Relaxed structures from a DFT study of these cases:
- interstitial H in ZrC (Fm-3m)
- a neutral C vacancy in ZrC (Fm-3m)
- H trapped at a vacancy of C in ZrC (Fm-3m)
- a neutral Zr vacancy in ZrC (Fm-3m); reconstructed, with host C displaced off the lattice sites
- H trapped at a vacancy of Zr in ZrC (Fm-3m)
- H migration by the interstitial mechanism in ZrC (Fm-3m)

They can include metastable forms, forms that only their symmetry keeps from distorting, and reference structures, such as a clean host or a free molecule. Many lattices were held, and may come from another functional. Learned potentials proposed many of the starting structures, and made any amorphous part.

A supercell (64 C, 1 H and 63 Zr atoms), relaxed in r2SCAN:
128
Lattice="0 9.4237 9.4237 9.4237 0 9.4237 9.4237 9.4237 0" pbc="T T T"
Zr 2.41 2.41 0.003
Zr 4.712 4.712 -0.002
Zr 7.013 7.013 -0.002
C 0.567 0.568 0.081
C 8.854 8.855 0.08
C 2.343 2.343 2.354
Zr 4.727 2.369 2.363
Zr 2.369 4.727 2.363
C 4.711 4.711 2.361
Zr 7.056 4.697 2.363
Zr 4.697 7.056 2.363
C 7.08 7.08 2.355
C 4.717 2.355 4.715
Zr 7.071 2.353 4.716
C 2.355 4.717 4.715
Zr 4.712 4.712 4.719
C 7.067 4.707 4.715
Zr 2.353 7.071 4.716
C 4.707 7.067 4.715
Zr 7.071 7.071 4.711
C 9.422 7.076 4.697
Zr 11.771 7.077 4.702
Zr 4.713 9.424 4.709
C 7.076 9.422 4.697
C 11.77 9.425 4.696
Zr 7.077 11.771 4.702
C 9.425 11.77 4.696
Zr 11.777 11.777 4.712
Zr 9.424 9.424 4.827
Zr 9.433 2.442 7.048
Zr 2.442 9.433 7.048
C 9.425 9.425 7.043
Zr 16.406 9.414 7.047
Zr 9.414 16.405 7.047
C 7.107 2.317 7.087
C 4.711 4.711 7.076
Zr 7.062 4.717 7.074
C 9.428 4.662 7.074
C 2.317 7.107 7.087
Zr 4.717 7.062 7.074
C 7.063 7.063 7.073
Zr 9.42 7.067 7.073
C 11.783 7.065 7.065
C 4.662 9.428 7.074
Zr 7.067 9.42 7.073
Zr 11.78 9.427 7.076
C 14.186 9.419 7.072
C 7.066 11.783 7.065
Zr 9.427 11.78 7.076
C 11.785 11.785 7.072
Zr 14.13 11.785 7.074
Zr 11.785 14.131 7.074
C 9.419 14.186 7.072
C 9.495 1.979 9.442
Zr 4.712 4.712 9.423
C 7.093 4.684 9.423
C 11.78 4.707 9.421
Zr 9.434 4.769 9.421
C 9.427 7.04 9.423
C 4.684 7.093 9.423
Zr 7.064 7.064 9.422
Zr 11.773 7.074 9.423
C 14.14 7.066 9.422
Zr 4.769 9.434 9.421
C 7.04 9.427 9.423
Zr 9.424 9.424 9.423
C 11.807 9.421 9.421
Zr 14.08 9.413 9.425
C 16.867 9.352 9.438
C 1.978 9.495 9.442
C 4.707 11.78 9.421
Zr 7.074 11.773 9.423
C 9.421 11.807 9.421
Zr 11.783 11.783 9.424
C 14.164 11.754 9.423
Zr 16.498 11.773 9.426
C 7.066 14.14 9.422
Zr 9.413 14.08 9.425
C 11.754 14.164 9.423
Zr 11.773 16.498 9.426
C 9.352 16.867 9.438
Zr 9.437 2.44 11.789
Zr 7.062 4.716 11.772
C 9.428 4.66 11.773
Zr 4.716 7.062 11.772
C 7.065 7.065 11.774
Zr 9.421 7.074 11.769
C 11.78 7.068 11.78
Zr 2.44 9.437 11.789
C 4.66 9.428 11.773
Zr 7.074 9.421 11.769
C 9.423 9.423 11.784
Zr 11.775 9.426 11.773
C 14.188 9.419 11.771
Zr 16.41 9.41 11.79
C 16.525 11.745 11.761
C 7.068 11.78 11.78
Zr 9.426 11.775 11.773
C 11.783 11.783 11.774
Zr 14.131 11.785 11.772
Zr 11.785 14.131 11.772
C 14.136 14.136 11.77
C 9.419 14.187 11.771
Zr 9.41 16.41 11.79
C 11.745 16.525 11.761
Zr 9.425 9.425 14.03
Zr 9.424 4.712 14.132
Zr 7.065 7.066 14.131
Zr 4.712 9.424 14.132
Zr 11.781 11.781 14.132
C 14.137 11.779 14.13
Zr 9.424 14.136 14.133
C 11.779 14.137 14.13
Zr 14.135 14.135 14.128
C 16.492 14.133 14.13
C 14.133 16.492 14.13
C 9.422 7.074 14.155
C 7.074 9.422 14.155
C 11.771 9.425 14.154
C 9.426 11.772 14.154
H 9.425 9.425 16.188
C 11.755 11.755 16.496
Zr 14.152 11.789 16.482
C 14.136 14.135 16.484
Zr 16.481 14.118 16.481
Zr 11.79 14.152 16.482
Zr 14.118 16.481 16.481
C 16.516 16.516 16.497

A supercell (64 C, 1 H and 63 Zr atoms), relaxed in r2SCAN:
128
Lattice="0 9.4237 9.4237 9.4237 0 9.4237 9.4237 9.4237 0" pbc="T T T"
Zr 0.009 2.317 2.316
C 2.345 2.327 2.326
C 7.09 7.091 2.328
C 4.715 4.715 2.35
Zr 9.433 7.147 2.389
C 9.456 9.421 2.482
Zr 11.749 9.434 2.467
C 4.715 2.351 4.714
C 2.365 4.702 4.701
Zr 4.724 4.708 4.707
C 7.077 4.713 4.712
Zr 9.422 4.724 4.723
Zr 2.373 7.052 4.687
C 4.723 7.062 4.701
Zr 7.069 7.072 4.713
C 9.424 7.063 4.701
Zr 11.78 7.063 4.729
Zr 4.738 9.426 4.686
C 7.055 9.425 4.727
Zr 9.411 9.431 4.735
C 11.79 9.427 4.696
Zr 14.135 9.427 4.729
C 9.421 11.79 4.723
Zr 11.784 11.786 4.725
Zr 0.001 6.912 6.91
C 7.09 2.329 7.09
Zr 9.433 2.39 7.146
Zr 2.373 4.688 7.051
C 4.723 4.702 7.061
Zr 7.069 4.714 7.071
C 9.424 4.702 7.062
Zr 11.78 4.73 7.062
C 2.383 7.057 7.057
Zr 4.721 7.065 7.064
C 7.072 7.065 7.064
Zr 9.422 7.071 7.07
C 11.775 7.064 7.063
Zr 14.124 7.062 7.061
C 4.69 9.421 7.085
Zr 7.077 9.425 7.061
C 9.422 9.425 7.084
Zr 11.773 9.424 7.074
C 14.133 9.425 7.06
Zr 16.439 9.411 7.123
Zr 4.705 11.777 7.078
C 7.064 11.779 7.068
Zr 9.42 11.766 7.065
C 11.783 11.779 7.066
Zr 14.134 11.781 7.071
C 9.425 14.125 7.073
C 0.036 8.538 8.538
C 9.478 16.857 9.308
C 9.456 2.483 9.42
Zr 11.749 2.468 9.432
Zr 4.738 4.688 9.425
C 7.055 4.728 9.424
Zr 9.411 4.736 9.43
C 11.79 4.697 9.426
Zr 14.135 4.729 9.426
C 4.69 7.086 9.42
Zr 7.077 7.062 9.424
C 9.422 7.085 9.424
Zr 11.773 7.075 9.423
C 14.133 7.061 9.424
Zr 16.439 7.124 9.41
H 2.621 9.418 9.416
Zr 4.812 9.432 9.432
C 7.053 9.431 9.43
Zr 9.424 9.429 9.428
C 11.76 9.434 9.434
Zr 14.105 9.427 9.426
C 16.332 9.426 9.425
Zr 16.514 11.744 9.43
C 4.705 11.766 9.425
Zr 7.067 11.791 9.428
C 9.422 11.817 9.425
Zr 11.783 11.769 9.427
C 14.118 11.798 9.426
Zr 9.411 14.079 9.418
C 7.085 14.155 9.42
C 11.769 14.193 9.417
Zr 11.834 16.393 9.402
Zr 16.514 9.431 11.742
C 11.765 16.522 11.742
Zr 7.063 4.712 11.776
C 9.421 4.724 11.789
Zr 11.784 4.726 11.785
Zr 4.705 7.079 11.776
C 7.064 7.069 11.778
Zr 9.42 7.066 11.765
C 11.783 7.067 11.778
Zr 14.134 7.072 11.78
C 4.705 9.426 11.765
Zr 7.067 9.43 11.79
C 9.422 9.426 11.816
Zr 11.783 9.428 11.768
C 14.118 9.427 11.797
Zr 4.711 11.778 11.777
C 7.071 11.784 11.783
Zr 9.421 11.793 11.792
C 11.775 11.787 11.786
Zr 14.129 11.783 11.782
C 16.506 11.76 11.759
Zr 11.768 14.14 11.783
C 14.133 14.133 11.776
Zr 7.081 14.154 11.771
C 9.424 14.154 11.751
C 9.425 7.074 14.124
Zr 9.411 9.418 14.077
Zr 11.768 11.784 14.139
C 14.133 11.777 14.132
Zr 16.487 11.777 14.134
C 11.775 14.137 14.136
Zr 14.13 14.133 14.132
C 16.486 14.125 14.124
Zr 18.843 14.087 14.086
C 14.13 16.49 14.132
Zr 16.474 16.49 14.124
C 7.085 9.421 14.154
C 11.769 9.418 14.193
Zr 7.081 11.772 14.153
C 9.424 11.752 14.153
Zr 11.834 9.402 16.393
C 11.765 11.742 16.521
C 14.13 14.133 16.489
Zr 16.474 14.125 16.489
C 16.484 16.485 16.484
C 9.478 9.308 16.858
